Relaxed structures: R-3m Pt3Te4(0001) on Pnma GeS(100)

9 cells of Pt3Te4(0001) on 8 of GeS(100), with [10-10] along [010]; the film is strained by +4.1% and −1.9% in the plane and −1.0% along its normal. The learned potential PET-MAD placed the film on the substrate, for up to three pairs of terminations. DFT then relaxed up to 6 Å on each side of the interface, with the rest of the substrate held and the rest of the film rigid, and the same atoms of each slab alone.

The interface (80 Ge, 27 Pt, 80 S and 36 Te atoms), relaxed in r2SCAN+rVV10:
223
Lattice="-7.2042 0 0 -3.6021 -17.6372 0 0 0 50.4" pbc="T T F"
Ge -8.105 -14.991 7.001
Ge -4.503 -14.991 7.001
Ge -8.105 -10.582 7.001
Ge -4.503 -10.582 7.001
Ge -8.105 -6.173 7.001
Ge -4.503 -6.173 7.001
Ge -4.503 -1.763 7.001
Ge -0.901 -1.763 7.001
S -9.903 -13.39 7.311
S -6.301 -13.39 7.311
S -6.301 -8.981 7.311
S -2.699 -8.981 7.311
S -6.301 -4.572 7.311
S -2.699 -4.572 7.311
S -6.301 -0.163 7.311
S -2.699 -0.163 7.311
S -8.101 -15.581 9.342
S -4.499 -15.581 9.342
S -8.101 -11.172 9.342
S -4.499 -11.172 9.342
S -8.101 -6.763 9.342
S -4.499 -6.763 9.342
S -4.499 -2.353 9.342
S -0.897 -2.353 9.342
Ge -9.902 -17.18 9.644
Ge -6.3 -17.18 9.644
Ge -6.3 -12.771 9.644
Ge -2.698 -12.771 9.644
Ge -6.3 -8.361 9.644
Ge -2.698 -8.361 9.644
Ge -6.3 -3.952 9.644
Ge -2.698 -3.952 9.644
Ge -8.105 -13.807 12.365
Ge -4.503 -13.807 12.365
Ge -8.105 -9.398 12.365
Ge -4.503 -9.398 12.365
Ge -8.105 -4.988 12.365
Ge -4.503 -4.988 12.365
Ge -4.503 -0.579 12.365
Ge -0.9 -0.579 12.365
S -9.906 -15.402 12.661
S -6.304 -15.402 12.661
S -6.304 -10.993 12.661
S -2.702 -10.993 12.661
S -6.304 -6.584 12.661
S -2.702 -6.584 12.661
S -6.304 -2.174 12.661
S -2.702 -2.174 12.661
S -8.105 -17.607 14.73
S -4.503 -17.607 14.73
S -8.105 -13.197 14.73
S -4.503 -13.197 14.73
S -8.105 -8.788 14.73
S -4.503 -8.788 14.73
S -4.503 -4.379 14.73
S -0.9 -4.379 14.73
Ge -9.906 -16.012 15.026
Ge -6.304 -16.012 15.026
Ge -6.304 -11.602 15.026
Ge -2.702 -11.602 15.026
Ge -6.304 -7.193 15.026
Ge -2.702 -7.193 15.026
Ge -6.304 -2.784 15.026
Ge -2.702 -2.784 15.026
Ge -8.105 -14.854 17.625
Ge -4.503 -14.854 17.625
Ge -8.105 -10.444 17.625
Ge -4.503 -10.444 17.625
Ge -8.105 -6.035 17.625
Ge -4.503 -6.035 17.625
Ge -4.503 -1.626 17.625
Ge -0.9 -1.626 17.625
S -9.906 -13.258 17.92
S -6.304 -13.258 17.92
S -6.304 -8.849 17.92
S -2.702 -8.849 17.92
S -6.304 -4.44 17.92
S -2.702 -4.44 17.92
S -6.304 -0.03 17.92
S -2.702 -0.03 17.92
S -8.105 -15.463 19.99
S -4.503 -15.463 19.99
S -8.105 -11.054 19.99
S -4.503 -11.054 19.99
S -8.105 -6.644 19.99
S -4.503 -6.644 19.99
S -4.503 -2.235 19.99
S -0.9 -2.235 19.99
Ge -9.906 -17.058 20.285
Ge -6.304 -17.058 20.285
Ge -6.304 -12.649 20.285
Ge -2.702 -12.649 20.285
Ge -6.304 -8.239 20.285
Ge -2.702 -8.239 20.285
Ge -6.304 -3.83 20.285
Ge -2.702 -3.83 20.285
Ge -8.105 -13.807 22.884
Ge -4.503 -13.807 22.884
Ge -8.105 -9.398 22.884
Ge -4.503 -9.398 22.884
Ge -8.105 -4.988 22.884
Ge -4.503 -4.988 22.884
Ge -4.503 -0.579 22.884
Ge -0.9 -0.579 22.884
S -9.906 -15.402 23.179
S -6.304 -15.402 23.179
S -6.304 -10.993 23.179
S -2.702 -10.993 23.179
S -6.304 -6.584 23.179
S -2.702 -6.584 23.179
S -6.304 -2.174 23.179
S -2.702 -2.174 23.179
S -8.105 -17.607 25.249
S -4.503 -17.607 25.249
S -8.105 -13.197 25.249
S -4.503 -13.197 25.249
S -8.105 -8.788 25.249
S -4.503 -8.788 25.249
S -4.503 -4.379 25.249
S -0.9 -4.379 25.249
Ge -9.906 -16.012 25.544
Ge -6.304 -16.012 25.544
Ge -6.304 -11.602 25.544
Ge -2.702 -11.602 25.544
Ge -6.304 -7.193 25.544
Ge -2.702 -7.193 25.544
Ge -6.304 -2.784 25.544
Ge -2.702 -2.784 25.544
Ge -8.112 -14.911 28.246
Ge -4.512 -1.68 28.247
Ge -4.49 -14.915 28.267
Ge -8.104 -10.501 28.251
Ge -4.498 -10.503 28.26
Ge -8.095 -6.091 28.259
Ge -4.507 -6.089 28.252
Ge -0.887 -1.685 28.266
S -2.699 -4.487 28.441
S -2.698 -0.082 28.448
S -9.904 -13.307 28.517
S -6.3 -13.312 28.485
S -6.3 -8.9 28.537
S -2.699 -8.896 28.467
S -6.302 -4.487 28.571
S -6.303 -0.078 28.562
S -8.086 -15.498 30.618
S -4.514 -15.502 30.648
S -8.106 -11.09 30.625
S -4.495 -11.092 30.637
S -8.121 -6.682 30.635
S -4.479 -6.682 30.623
S -4.476 -2.271 30.616
S -0.921 -2.274 30.646
Ge -6.307 -17.131 30.808
Ge -6.303 -12.698 30.833
Ge -2.704 -3.913 30.816
Ge -9.895 -17.082 30.937
Ge -2.695 -12.701 30.904
Ge -6.298 -8.264 30.883
Ge -2.7 -8.316 30.853
Ge -6.293 -3.844 30.928
Te -9.933 -15.706 34.075
Te -6.328 -13.763 34.098
Te -2.726 -11.779 34.086
Te -6.328 -9.847 34.072
Te -2.726 -7.855 34.098
Te -6.332 -5.921 34.062
Te -2.727 -3.94 34.11
Te -6.333 -1.994 34.065
Te -2.728 -0.033 34.114
Pt -7.609 -15.712 35.279
Pt -3.991 -13.743 35.268
Pt -7.597 -11.796 35.27
Pt -4.001 -9.822 35.265
Pt -7.588 -7.878 35.262
Pt -4.01 -5.904 35.268
Pt -7.587 -3.955 35.266
Pt -4.013 -1.99 35.277
Pt -0.384 -0.03 35.271
Pt -5.226 -15.705 36.718
Pt -8.824 -13.751 36.725
Pt -5.223 -11.783 36.715
Pt -8.823 -9.834 36.718
Pt -5.222 -7.865 36.715
Pt -1.622 -5.917 36.714
Pt -5.224 -3.949 36.722
Pt -1.625 -1.994 36.717
Pt -5.224 -0.032 36.728
Te -10.09 -15.707 37.912
Te -6.481 -13.741 37.918
Te -2.884 -11.789 37.91
Te -6.483 -9.822 37.914
Te -2.883 -7.874 37.91
Te -6.487 -5.908 37.913
Te -2.882 -3.956 37.913
Te -6.489 -1.991 37.913
Te -2.88 -0.03 37.919
Te -7.791 -15.708 40.535
Te -4.189 -13.748 40.535
Te -7.791 -11.789 40.535
Te -4.189 -9.829 40.535
Te -7.791 -7.869 40.535
Te -4.189 -5.91 40.535
Te -7.791 -3.95 40.535
Te -4.189 -1.99 40.535
Te -0.587 -0.031 40.535
Pt -5.432 -15.708 41.902
Pt -9.034 -13.749 41.902
Pt -5.432 -11.789 41.902
Pt -9.034 -9.829 41.902
Pt -5.432 -7.87 41.902
Pt -1.83 -5.91 41.902
Pt -5.432 -3.95 41.902
Pt -1.83 -1.991 41.902
Pt -5.432 -0.031 41.902
Te -10.281 -15.709 43.284
Te -6.679 -13.749 43.284
Te -3.077 -11.79 43.284
Te -6.679 -9.83 43.284
Te -3.077 -7.87 43.284
Te -6.679 -5.911 43.284
Te -3.077 -3.951 43.284
Te -6.679 -1.991 43.284
Te -3.077 -0.032 43.284

The strained slab of R-3m Pt3Te4(0001) alone (27 Pt and 36 Te atoms), relaxed in r2SCAN+rVV10:
63
Lattice="-7.2042 0 0 -3.6021 -17.6372 0 0 0 22.4" pbc="T T F"
Te -9.923 -15.714 6.594
Te -6.321 -13.755 6.594
Te -2.719 -11.795 6.594
Te -6.321 -9.835 6.594
Te -2.719 -7.875 6.594
Te -6.321 -5.916 6.594
Te -2.719 -3.956 6.594
Te -6.321 -1.996 6.594
Te -2.719 -0.037 6.594
Pt -7.59 -15.712 7.785
Pt -3.988 -13.752 7.785
Pt -7.59 -11.792 7.785
Pt -3.988 -9.833 7.785
Pt -7.59 -7.873 7.785
Pt -3.988 -5.913 7.785
Pt -7.59 -3.954 7.785
Pt -3.988 -1.994 7.785
Pt -0.386 -0.034 7.785
Pt -5.21 -15.709 9.234
Pt -8.812 -13.749 9.234
Pt -5.21 -11.79 9.234
Pt -8.812 -9.83 9.234
Pt -5.21 -7.87 9.234
Pt -1.608 -5.91 9.234
Pt -5.21 -3.951 9.234
Pt -1.608 -1.991 9.234
Pt -5.21 -0.032 9.234
Te -10.075 -15.706 10.433
Te -6.473 -13.746 10.433
Te -2.871 -11.787 10.433
Te -6.473 -9.827 10.433
Te -2.871 -7.867 10.433
Te -6.473 -5.908 10.433
Te -2.871 -3.948 10.434
Te -6.473 -1.988 10.433
Te -2.871 -0.029 10.433
Te -7.746 -15.703 13.085
Te -4.144 -13.743 13.085
Te -7.746 -11.784 13.085
Te -4.144 -9.824 13.085
Te -7.746 -7.864 13.085
Te -4.144 -5.905 13.085
Te -7.746 -3.945 13.085
Te -4.144 -1.985 13.085
Te -0.542 -0.026 13.085
Pt -5.387 -15.703 14.452
Pt -8.989 -13.743 14.452
Pt -5.387 -11.784 14.452
Pt -8.989 -9.824 14.452
Pt -5.387 -7.864 14.452
Pt -1.785 -5.905 14.452
Pt -5.387 -3.945 14.452
Pt -1.785 -1.985 14.452
Pt -5.387 -0.026 14.452
Te -10.236 -15.704 15.834
Te -6.634 -13.744 15.834
Te -3.032 -11.785 15.834
Te -6.634 -9.825 15.834
Te -3.032 -7.865 15.834
Te -6.634 -5.905 15.834
Te -3.032 -3.946 15.834
Te -6.634 -1.986 15.834
Te -3.032 -0.026 15.834

The interface (80 Ge, 27 Pt, 80 S and 36 Te atoms), relaxed in r2SCAN+rVV10:
223
Lattice="-7.2042 0 0 -3.6021 -17.6372 0 0 0 50.4" pbc="T T F"
Ge -8.105 -14.991 7.039
Ge -4.503 -14.991 7.039
Ge -8.105 -10.582 7.039
Ge -4.503 -10.582 7.039
Ge -8.105 -6.173 7.039
Ge -4.503 -6.173 7.039
Ge -4.503 -1.763 7.039
Ge -0.901 -1.763 7.039
S -9.903 -13.39 7.35
S -6.301 -13.39 7.35
S -6.301 -8.981 7.35
S -2.699 -8.981 7.35
S -6.301 -4.572 7.35
S -2.699 -4.572 7.35
S -6.301 -0.163 7.35
S -2.699 -0.163 7.35
S -8.101 -15.581 9.381
S -4.499 -15.581 9.381
S -8.101 -11.172 9.381
S -4.499 -11.172 9.381
S -8.101 -6.763 9.381
S -4.499 -6.763 9.381
S -4.499 -2.353 9.381
S -0.897 -2.353 9.381
Ge -9.902 -17.18 9.682
Ge -6.3 -17.18 9.682
Ge -6.3 -12.771 9.682
Ge -2.698 -12.771 9.682
Ge -6.3 -8.361 9.682
Ge -2.698 -8.361 9.682
Ge -6.3 -3.952 9.682
Ge -2.698 -3.952 9.682
Ge -8.105 -13.807 12.404
Ge -4.503 -13.807 12.404
Ge -8.105 -9.398 12.404
Ge -4.503 -9.398 12.404
Ge -8.105 -4.988 12.404
Ge -4.503 -4.988 12.404
Ge -4.503 -0.579 12.404
Ge -0.9 -0.579 12.404
S -9.906 -15.402 12.699
S -6.304 -15.402 12.699
S -6.304 -10.993 12.699
S -2.702 -10.993 12.699
S -6.304 -6.584 12.699
S -2.702 -6.584 12.699
S -6.304 -2.174 12.699
S -2.702 -2.174 12.699
S -8.105 -17.607 14.769
S -4.503 -17.607 14.769
S -8.105 -13.197 14.769
S -4.503 -13.197 14.769
S -8.105 -8.788 14.769
S -4.503 -8.788 14.769
S -4.503 -4.379 14.769
S -0.9 -4.379 14.769
Ge -9.906 -16.012 15.064
Ge -6.304 -16.012 15.064
Ge -6.304 -11.602 15.064
Ge -2.702 -11.602 15.064
Ge -6.304 -7.193 15.064
Ge -2.702 -7.193 15.064
Ge -6.304 -2.784 15.064
Ge -2.702 -2.784 15.064
Ge -8.105 -14.854 17.663
Ge -4.503 -14.854 17.663
Ge -8.105 -10.444 17.663
Ge -4.503 -10.444 17.663
Ge -8.105 -6.035 17.663
Ge -4.503 -6.035 17.663
Ge -4.503 -1.626 17.663
Ge -0.9 -1.626 17.663
S -9.906 -13.258 17.959
S -6.304 -13.258 17.959
S -6.304 -8.849 17.959
S -2.702 -8.849 17.959
S -6.304 -4.44 17.959
S -2.702 -4.44 17.959
S -6.304 -0.03 17.959
S -2.702 -0.03 17.959
S -8.105 -15.463 20.028
S -4.503 -15.463 20.028
S -8.105 -11.054 20.028
S -4.503 -11.054 20.028
S -8.105 -6.644 20.028
S -4.503 -6.644 20.028
S -4.503 -2.235 20.028
S -0.9 -2.235 20.028
Ge -9.906 -17.058 20.324
Ge -6.304 -17.058 20.324
Ge -6.304 -12.649 20.324
Ge -2.702 -12.649 20.324
Ge -6.304 -8.239 20.324
Ge -2.702 -8.239 20.324
Ge -6.304 -3.83 20.324
Ge -2.702 -3.83 20.324
Ge -8.105 -13.807 22.923
Ge -4.503 -13.807 22.923
Ge -8.105 -9.398 22.923
Ge -4.503 -9.398 22.923
Ge -8.105 -4.988 22.923
Ge -4.503 -4.988 22.923
Ge -4.503 -0.579 22.923
Ge -0.9 -0.579 22.923
S -9.906 -15.402 23.218
S -6.304 -15.402 23.218
S -6.304 -10.993 23.218
S -2.702 -10.993 23.218
S -6.304 -6.584 23.218
S -2.702 -6.584 23.218
S -6.304 -2.174 23.218
S -2.702 -2.174 23.218
S -8.105 -17.607 25.288
S -4.503 -17.607 25.288
S -8.105 -13.197 25.288
S -4.503 -13.197 25.288
S -8.105 -8.788 25.288
S -4.503 -8.788 25.288
S -4.503 -4.379 25.288
S -0.9 -4.379 25.288
Ge -9.906 -16.012 25.583
Ge -6.304 -16.012 25.583
Ge -6.304 -11.602 25.583
Ge -2.702 -11.602 25.583
Ge -6.304 -7.193 25.583
Ge -2.702 -7.193 25.583
Ge -6.304 -2.784 25.583
Ge -2.702 -2.784 25.583
Ge -8.101 -10.541 28.241
Ge -8.102 -6.133 28.239
Ge -8.102 -14.956 28.261
Ge -4.502 -14.967 28.288
Ge -4.502 -10.564 28.312
Ge -4.502 -6.156 28.311
Ge -4.501 -1.741 28.289
Ge -0.899 -1.729 28.256
S -9.91 -13.366 28.581
S -6.301 -13.365 28.589
S -6.297 -8.956 28.59
S -2.708 -8.956 28.582
S -6.298 -4.548 28.584
S -2.708 -4.547 28.579
S -6.302 -0.139 28.579
S -2.705 -0.138 28.583
S -8.105 -15.582 30.604
S -4.499 -15.558 30.638
S -8.105 -11.154 30.577
S -8.104 -6.729 30.575
S -4.501 -2.362 30.645
S -0.898 -2.319 30.598
S -4.498 -11.164 30.672
S -4.5 -6.768 30.673
Ge -9.905 -17.178 30.925
Ge -6.298 -17.169 30.929
Ge -6.317 -12.755 30.934
Ge -2.681 -12.768 30.927
Ge -2.672 -8.355 30.928
Ge -6.327 -8.347 30.935
Ge -6.32 -3.943 30.928
Ge -2.677 -3.944 30.926
Te -4.549 -16.722 34.133
Te -8.157 -14.744 34.131
Te -4.545 -12.802 34.13
Te -8.162 -10.835 34.136
Te -4.544 -8.878 34.121
Te -8.162 -6.925 34.134
Te -4.546 -4.95 34.114
Te -0.952 -3.006 34.132
Te -4.549 -1.024 34.119
Pt -9.397 -16.712 35.502
Pt -5.803 -14.756 35.496
Pt -9.4 -12.793 35.512
Pt -5.803 -10.837 35.49
Pt -2.199 -8.876 35.51
Pt -5.8 -6.916 35.485
Pt -2.2 -4.958 35.501
Pt -5.796 -2.995 35.49
Pt -2.199 -1.039 35.496
Te -7.029 -4.956 36.849
Te -7.031 -16.714 36.855
Te -3.433 -14.754 36.86
Te -7.029 -12.793 36.857
Te -3.438 -10.831 36.861
Te -7.028 -8.874 36.853
Te -3.438 -6.912 36.854
Te -3.433 -2.995 36.851
Te -7.03 -1.037 36.853
Te -4.729 -16.71 39.464
Te -8.331 -14.751 39.464
Te -4.729 -12.791 39.464
Te -8.331 -10.831 39.464
Te -4.729 -8.871 39.464
Te -8.331 -6.912 39.464
Te -4.729 -4.952 39.464
Te -1.127 -2.992 39.464
Te -4.729 -1.033 39.464
Pt -9.593 -16.71 40.668
Pt -5.991 -14.75 40.668
Pt -9.593 -12.791 40.668
Pt -5.991 -10.831 40.668
Pt -2.389 -8.871 40.668
Pt -5.991 -6.912 40.668
Pt -2.389 -4.952 40.668
Pt -5.991 -2.992 40.668
Pt -2.389 -1.032 40.668
Pt -7.241 -16.709 42.122
Pt -3.639 -14.749 42.122
Pt -7.241 -12.79 42.122
Pt -3.639 -10.83 42.122
Pt -7.241 -8.87 42.122
Pt -3.639 -6.911 42.122
Pt -7.241 -4.951 42.122
Pt -3.639 -2.991 42.122
Pt -7.241 -1.032 42.122
Te -4.907 -16.71 43.293
Te -8.508 -14.75 43.293
Te -4.907 -12.79 43.293
Te -8.508 -10.831 43.293
Te -4.907 -8.871 43.293
Te -8.508 -6.911 43.293
Te -4.906 -4.952 43.293
Te -1.304 -2.992 43.293
Te -4.906 -1.032 43.293

The strained slab of R-3m Pt3Te4(0001) alone (27 Pt and 36 Te atoms), relaxed in r2SCAN+rVV10:
63
Lattice="-7.2042 0 0 -3.6021 -17.6372 0 0 0 22.4" pbc="T T F"
Te -4.541 -16.715 6.627
Te -8.143 -14.756 6.627
Te -4.541 -12.796 6.627
Te -8.143 -10.836 6.627
Te -4.541 -8.877 6.627
Te -8.143 -6.917 6.627
Te -4.541 -4.957 6.627
Te -0.939 -2.998 6.627
Te -4.541 -1.038 6.627
Pt -9.391 -16.715 8.001
Pt -5.788 -14.755 8.001
Pt -9.391 -12.796 8.001
Pt -5.788 -10.836 8.001
Pt -2.186 -8.876 8.001
Pt -5.789 -6.916 8.001
Pt -2.186 -4.957 8.001
Pt -5.789 -2.998 8
Pt -2.186 -1.037 8
Te -7.023 -16.714 9.358
Te -3.421 -14.754 9.358
Te -7.023 -12.795 9.358
Te -3.421 -10.835 9.358
Te -7.022 -8.875 9.358
Te -3.421 -6.915 9.358
Te -7.023 -4.956 9.358
Te -3.421 -2.996 9.358
Te -7.023 -1.037 9.358
Te -4.683 -16.708 12.003
Te -8.285 -14.748 12.003
Te -4.683 -12.789 12.003
Te -8.285 -10.829 12.003
Te -4.683 -8.869 12.003
Te -8.285 -6.91 12.003
Te -4.683 -4.95 12.003
Te -1.081 -2.99 12.003
Te -4.683 -1.03 12.003
Pt -9.546 -16.708 13.206
Pt -5.944 -14.748 13.206
Pt -9.546 -12.789 13.206
Pt -5.944 -10.829 13.206
Pt -2.342 -8.869 13.206
Pt -5.944 -6.909 13.206
Pt -2.342 -4.95 13.206
Pt -5.944 -2.99 13.206
Pt -2.342 -1.03 13.206
Pt -7.195 -16.707 14.661
Pt -3.592 -14.747 14.661
Pt -7.195 -12.788 14.661
Pt -3.592 -10.828 14.661
Pt -7.195 -8.868 14.661
Pt -3.592 -6.909 14.661
Pt -7.195 -4.949 14.661
Pt -3.592 -2.989 14.661
Pt -7.195 -1.03 14.661
Te -4.86 -16.708 15.831
Te -8.462 -14.748 15.831
Te -4.86 -12.788 15.831
Te -8.462 -10.829 15.831
Te -4.86 -8.869 15.831
Te -8.462 -6.909 15.831
Te -4.86 -4.949 15.831
Te -1.258 -2.99 15.831
Te -4.86 -1.03 15.831
